Relaxed structures: Pt(111) on Al2O3(100) (β-gallia structure)

The metal film is strained to fit the substrate, and the learned potential PET-MAD placed it. DFT then relaxed the substrate's upper half and the film's two nearest planes, with the rest of the film rigid.

The substrate's slab alone (40 Al and 60 O atoms), relaxed in r2SCAN+rVV10:
100
Lattice="0 5.6114 0 -14.5241 0 0 0 0 30.1435" pbc="T T F"
O -11.619 0.238 5.529
O -8.714 0.238 5.529
O -5.81 0.238 5.529
O -2.905 0.238 5.529
O 0 0.238 5.529
O -11.619 2.686 5.5
O -8.714 2.686 5.5
O -5.81 2.686 5.5
O -2.905 2.686 5.5
O 0 2.686 5.5
Al -13.072 1.467 5.748
Al -10.167 1.467 5.748
Al -7.262 1.467 5.748
Al -4.357 1.467 5.748
Al -1.452 1.467 5.748
Al -11.62 4.261 6.349
Al -8.715 4.261 6.349
Al -5.81 4.261 6.349
Al -2.905 4.261 6.349
Al 0 4.261 6.349
O -13.072 4.24 7.364
O -10.167 4.24 7.364
O -7.262 4.24 7.364
O -4.357 4.24 7.364
O -1.453 4.24 7.364
O -13.072 1.496 7.562
O -10.167 1.496 7.562
O -7.262 1.496 7.562
O -4.357 1.496 7.562
O -1.453 1.496 7.562
Al -11.62 1.459 8.522
Al -8.715 1.459 8.522
Al -5.81 1.459 8.522
Al -2.905 1.459 8.522
Al 0 1.459 8.522
Al -13.072 4.338 9.262
Al -10.167 4.338 9.262
Al -7.262 4.338 9.262
Al -4.357 4.338 9.262
Al -1.452 4.338 9.262
O -11.619 5.516 9.298
O -8.714 5.516 9.298
O -5.81 5.516 9.298
O -2.905 5.516 9.298
O 0 5.516 9.298
O -11.619 2.982 9.437
O -8.714 2.982 9.437
O -5.81 2.982 9.437
O -2.905 2.982 9.437
O 0 2.982 9.437
O -13.072 4.164 11.191
O -10.167 4.164 11.191
O -7.262 4.164 11.191
O -4.357 4.164 11.191
O -1.453 4.164 11.191
O -13.072 1.654 11.305
O -10.167 1.654 11.305
O -7.263 1.654 11.305
O -4.358 1.654 11.305
O -1.453 1.654 11.305
Al -11.62 2.824 11.384
Al -8.715 2.824 11.384
Al -5.81 2.824 11.384
Al -2.905 2.824 11.384
Al -0.001 2.824 11.384
Al -13.071 0.095 12.082
Al -10.166 0.095 12.082
Al -7.262 0.095 12.082
Al -4.357 0.095 12.082
Al -1.452 0.095 12.082
O -11.619 0.058 13.048
O -8.714 0.058 13.048
O -5.809 0.058 13.048
O -2.905 0.058 13.048
O 0 0.058 13.048
O -11.62 2.916 13.268
O -8.715 2.916 13.268
O -5.81 2.916 13.268
O -2.905 2.916 13.268
O -0.001 2.916 13.268
Al -13.072 2.897 14.28
Al -10.167 2.897 14.28
Al -7.263 2.897 14.28
Al -4.358 2.897 14.28
Al -1.453 2.897 14.28
Al -11.62 0.082 14.865
Al -8.715 0.082 14.865
Al -5.81 0.082 14.865
Al -2.905 0.082 14.865
Al 0 0.082 14.865
O -13.072 1.308 15.093
O -10.167 1.308 15.093
O -7.262 1.308 15.093
O -4.357 1.308 15.093
O -1.453 1.308 15.093
O -13.072 4.475 15.118
O -10.167 4.475 15.118
O -7.262 4.475 15.118
O -4.357 4.475 15.118
O -1.453 4.475 15.118

The strained film alone (48 Pt atoms), relaxed in r2SCAN+rVV10:
48
Lattice="0 5.6114 0 -14.5241 0 0 0 0 30.1435" pbc="T T F"
Pt -13.643 0.643 17.454
Pt -8.802 0.643 17.454
Pt -3.96 0.643 17.454
Pt -11.222 2.046 17.454
Pt -6.381 2.046 17.454
Pt -1.54 2.046 17.454
Pt -13.643 3.449 17.454
Pt -8.802 3.449 17.454
Pt -3.96 3.449 17.454
Pt -11.222 4.852 17.454
Pt -6.381 4.852 17.454
Pt -1.54 4.852 17.454
Pt -12.03 0.645 19.707
Pt -7.189 0.645 19.707
Pt -2.347 0.645 19.707
Pt -14.451 2.048 19.707
Pt -9.609 2.048 19.707
Pt -4.768 2.048 19.707
Pt -12.03 3.451 19.707
Pt -7.189 3.451 19.707
Pt -2.347 3.451 19.707
Pt -14.451 4.854 19.707
Pt -9.609 4.854 19.707
Pt -4.768 4.854 19.707
Pt -10.414 0.647 21.921
Pt -5.573 0.647 21.921
Pt -0.731 0.647 21.921
Pt -12.835 2.05 21.921
Pt -7.993 2.05 21.921
Pt -3.152 2.05 21.921
Pt -10.414 3.453 21.921
Pt -5.573 3.453 21.921
Pt -0.731 3.453 21.921
Pt -12.835 4.856 21.921
Pt -7.993 4.856 21.921
Pt -3.152 4.856 21.921
Pt -13.641 0.647 24.187
Pt -8.8 0.647 24.187
Pt -3.959 0.647 24.187
Pt -11.221 2.05 24.187
Pt -6.38 2.05 24.187
Pt -1.538 2.05 24.187
Pt -13.641 3.453 24.187
Pt -8.8 3.453 24.187
Pt -3.959 3.453 24.187
Pt -11.221 4.856 24.187
Pt -6.38 4.856 24.187
Pt -1.538 4.856 24.187
